Relaxed structures: Zn0.125Mg0.875S0.5Se0.5/Zn0.125Cd0.875S on Zn0.125Mg0.875S0.5Se0.5(001)

Each layer is strained to the substrate's lattice, and an alloy is one quasirandom cell.

Bulk Zn0.125Mg0.875S0.5Se0.5, strained in its (001) plane (14 Mg, 8 S, 8 Se and 2 Zn atoms), relaxed in r2SCAN+rVV10:
32
Lattice="8.1388 0 0 0 8.1388 0 0 0 11.4991" pbc="T T T"
Mg 4.154 4.153 0.697
Mg 8.057 4.093 0.796
Mg 4.096 8.058 0.791
Zn 8.125 8.12 0.828
S 1.991 8.107 2.114
S 6.156 8.12 2.145
Se 2.062 4.098 2.172
S 6.076 4.098 2.201
Mg 6.054 2.027 3.507
Mg 2.068 1.951 3.567
Mg 6.124 6.124 3.57
Mg 2.012 6.184 3.631
S 4.09 1.999 4.978
Se 8.103 2.013 5.026
S 4.091 6.13 4.955
S 8.114 6.126 4.996
Mg 4.082 4.08 6.323
Mg 8.114 4.152 6.432
Mg 4.151 8.114 6.389
Mg 8.056 8.053 6.494
Se 2.058 4.098 7.887
Se 2.063 8.126 7.859
S 6.072 8.051 7.924
Se 6.072 4.136 7.952
Mg 6.105 1.939 9.306
Mg 2.026 2.027 9.367
Mg 2.116 6.131 9.426
Zn 6.053 6.177 9.358
Se 4.088 2.008 10.839
S 4.162 6.137 10.772
Se 8.07 6.178 10.805
Se 8.114 1.968 10.878

Bulk Zn0.125Cd0.875S, strained in its (001) plane (14 Cd, 16 S and 2 Zn atoms), relaxed in r2SCAN+rVV10:
32
Lattice="8.1388 0 0 0 8.1388 0 0 0 11.7314" pbc="T T T"
Cd 4.098 0.018 0.786
Zn 8.113 0.027 0.778
Cd 4.104 4.051 0.773
Cd 8.109 4.056 0.758
S 1.917 0.005 2.092
S 6.221 0.119 2.201
S 2.035 4.07 2.198
S 6.109 3.95 2.308
Cd 2.022 2.006 3.64
Zn 6.131 2.01 3.628
Cd 2.017 6.138 3.625
Cd 6.122 6.132 3.612
S 4.194 2.019 4.982
S 8.024 2.032 5.015
S 4.07 6.106 5.092
S 8.137 6.102 5.125
Cd 4.086 0.026 6.552
Cd 8.121 0.029 6.558
Cd 4.088 4.033 6.557
Cd 8.122 4.036 6.566
S 2.033 0.007 8.034
S 2.028 4.063 8.066
S 6.111 4.068 8.096
S 6.104 8.138 8.064
Cd 2 2.017 9.564
Cd 6.134 2.016 9.571
Cd 1.997 6.124 9.574
Cd 6.13 6.122 9.578
S 4.067 2.033 11.004
S 4.072 6.105 11.037
S 8.136 1.918 11.116
S 8.122 6.23 11.151

A superlattice of the two layers (20 Cd, 21 Mg, 38 S, 10 Se and 7 Zn atoms), relaxed in r2SCAN:
96
Lattice="8.1388 0 0 0 8.1388 0 0 0 34.8365" pbc="T T T"
Mg 4.15 4.045 0.644
Mg 4.088 0.008 0.737
Mg 8.063 4.036 0.728
Zn 8.106 0.02 0.808
S 1.99 0.016 2.075
Se 2.061 4.045 2.12
S 6.079 4.068 2.145
S 6.134 8.136 2.119
Mg 6.054 2.026 3.496
Mg 6.108 6.108 3.515
Mg 2.072 1.953 3.577
Mg 2.022 6.175 3.55
S 4.081 6.13 4.916
S 8.119 6.123 4.934
S 4.095 2.002 4.973
Se 8.1 2.007 5.016
Mg 4.079 4.087 6.304
Mg 8.122 4.159 6.393
Mg 4.142 8.111 6.377
Mg 8.057 8.037 6.464
Se 2.057 8.12 7.849
Se 2.055 4.093 7.863
Se 6.077 4.144 7.921
S 6.07 8.058 7.906
Mg 6.099 1.953 9.294
Zn 6.039 6.178 9.349
Mg 2.028 2.028 9.357
Mg 2.107 6.117 9.41
Se 4.086 2.034 10.847
S 4.148 6.125 10.771
Se 8.064 6.173 10.788
Se 8.112 1.971 10.869
Mg 8.056 4.097 12.285
Mg 4.156 4.166 12.251
Mg 4.079 8.06 12.276
Zn 8.118 8.113 12.319
S 1.983 8.091 13.614
S 6.145 8.107 13.634
Se 2.035 4.137 13.703
S 6.104 4.117 13.739
Mg 2.061 1.954 15.033
Mg 6.075 2.008 15
Mg 6.142 6.153 15.129
Mg 1.985 6.21 15.206
S 4.08 2.006 16.393
Se 8.124 1.913 16.524
S 4.093 6.137 16.468
S 8.099 6.244 16.62
Cd 4.107 4.041 17.921
Cd 4.114 0.033 17.996
Cd 8.111 4.094 17.997
Zn 8.103 8.129 18.06
S 1.937 0 19.341
S 2.064 4.074 19.418
S 6.206 0.111 19.473
S 6.084 3.95 19.534
Cd 2.029 2.017 20.892
Zn 6.127 2.022 20.892
Cd 2.034 6.127 20.888
Cd 6.11 6.114 20.886
S 4.192 2.021 22.269
S 8.03 2.036 22.289
S 0.004 6.099 22.397
S 4.07 6.104 22.393
Cd 4.089 0.028 23.862
Cd 8.125 0.028 23.855
Cd 4.091 4.029 23.867
Cd 8.127 4.038 23.867
S 2.034 0.008 25.361
S 6.11 0 25.391
S 2.03 4.063 25.388
S 6.117 4.067 25.417
Cd 2.012 2.022 26.908
Cd 6.131 2.019 26.918
Cd 2.009 6.121 26.918
Cd 6.128 6.118 26.923
S 4.07 2.048 28.382
S 4.075 6.088 28.413
S 0.004 1.926 28.471
S 8.129 6.22 28.505
Cd 4.092 0.015 29.891
Zn 8.124 0.027 29.864
Cd 4.107 4.05 29.934
Cd 8.122 4.055 29.876
S 1.912 0.005 31.213
S 6.233 0.118 31.295
S 2.025 4.068 31.372
S 6.137 3.948 31.47
Cd 1.997 1.983 32.812
Zn 6.155 1.973 32.776
Cd 1.98 6.16 32.793
Cd 6.157 6.164 32.751
S 4.203 1.987 34.12
S 8.015 1.946 34.24
S 4.082 6.131 34.216
S 8.123 6.179 34.357
